Relaxed crystal structures

NdCo3Ga2 (Cmmm), relaxed in r2SCAN:
{"group": "Cmmm", "cell": {"a": 5.132, "b": 9.57, "c": 3.806}, "sites": [["Nd", "2a", 0, 0, 0], ["Co", "2c", 0.5, 0, 0.5], ["Co", "4f", 0.25, 0.25, 0.5], ["Ga", "4i", 0, 0.3345, 0]]}

Nd2Co3Ga (R-3m), relaxed in r2SCAN:
{"group": "R-3m", "cell": {"a": 5.224, "c": 13.547}, "sites": [["Nd", "6c", 0, 0, 0.3834], ["Co", "9d", 0.5, 0, 0.5], ["Ga", "3a", 0, 0, 0]]}

LaNdCo3 (Cmc21), relaxed in r2SCAN:
{"group": "Cmc2_1", "cell": {"a": 4.828, "b": 10.31, "c": 7.906}, "sites": [["La", "4a", 0, 0.9084, 0.407], ["Nd", "4a", 0, 0.5931, 0.5877], ["Co", "4a", 0, 0.7524, -0.003], ["Co", "8b", 0.2516, 0.1793, 0.2468]]}

CaNdCo3 (Cmc21), relaxed in r2SCAN:
{"group": "Cmc2_1", "cell": {"a": 4.888, "b": 9.996, "c": 7.748}, "sites": [["Ca", "4a", 0, 0.9118, 0.407], ["Nd", "4a", 0, 0.5931, 0.5917], ["Co", "4a", 0, 0.7478, 0.0067], ["Co", "8b", 0.2469, 0.1759, 0.2555]]}

SrNdCo3 (Cmc21), relaxed in r2SCAN:
{"group": "Cmc2_1", "cell": {"a": 4.884, "b": 10.507, "c": 7.902}, "sites": [["Sr", "4a", 0, 0.9178, 0.407], ["Nd", "4a", 0, 0.6034, 0.5857], ["Co", "4a", 0, 0.7511, 0.0041], ["Co", "8b", 0.2489, 0.1814, 0.2533]]}

LaNdCo2 (R3m), relaxed in r2SCAN:
{"group": "R3m", "cell": {"a": 3.997, "c": 22.19}, "sites": [["La", "3a", 0, 0, 0.096], ["Nd", "3a", 0, 0, 0.9186], ["Co", "3a", 0, 0, 0.3365], ["Co", "3a", 0, 0, 0.6744]]}

CaNdCo2 (R3m), relaxed in r2SCAN:
{"group": "R3m", "cell": {"a": 3.951, "c": 22.278}, "sites": [["Ca", "3a", 0, 0, 0.096], ["Nd", "3a", 0, 0, 0.9207], ["Co", "3a", 0, 0, 0.3381], ["Co", "3a", 0, 0, 0.6719]]}

BaNdCo2 (R3m), relaxed in r2SCAN:
{"group": "R3m", "cell": {"a": 4.053, "c": 24.146}, "sites": [["Ba", "3a", 0, 0, 0.098], ["Nd", "3a", 0, 0, 0.926], ["Co", "3a", 0, 0, 0.3333], ["Co", "3a", 0, 0, 0.6674]]}

SrCaNd2Co4 (Pm), relaxed in r2SCAN:
{"group": "Pm", "cell": {"a": 6.897, "b": 3.983, "c": 7.945, "beta": 106.82}, "sites": [["Sr", "1a", 0.0967, 0, 0.29], ["Ca", "1b", 0.5882, 0.5, 0.2685], ["Nd", "1a", 0.9165, 0, 0.7557], ["Nd", "1b", 0.421, 0.5, 0.76], ["Co", "1a", 0.3331, 0, 0.0005], ["Co", "1a", 0.6671, 0, 0.0037], ["Co", "1b", 0.8321, 0.5, -0.0015], ["Co", "1b", 0.1661, 0.5, -0.0007]]}

SrCaNd2Co4 (Pmm2), relaxed in r2SCAN:
{"group": "Pmm2", "cell": {"a": 5.366, "b": 3.907, "c": 9.198}, "sites": [["Sr", "1a", 0, 0, 0.351], ["Ca", "1c", 0.5, 0, 0.6459], ["Nd", "1b", 0, 0.5, 0.7673], ["Nd", "1d", 0.5, 0.5, 0.2048], ["Co", "2e", 0.2504, 0, -0.0141], ["Co", "1b", 0, 0.5, 0.0534], ["Co", "1d", 0.5, 0.5, 0.9184]]}

SrCaNd2Co4 (P3m1), relaxed in r2SCAN:
{"group": "P3m1", "cell": {"a": 3.982, "c": 15.163}, "sites": [["Sr", "1a", 0, 0, 0.8542], ["Nd", "1a", 0, 0, 0.1232], ["Co", "1b", "1/3", "2/3", 0.0014], ["Co", "1c", "2/3", "1/3", -0.0001], ["Nd", "1b", "1/3", "2/3", 0.3502], ["Ca", "1b", "1/3", "2/3", 0.6056], ["Co", "1a", 0, 0, 0.4727], ["Co", "1c", "2/3", "1/3", 0.4741]]}
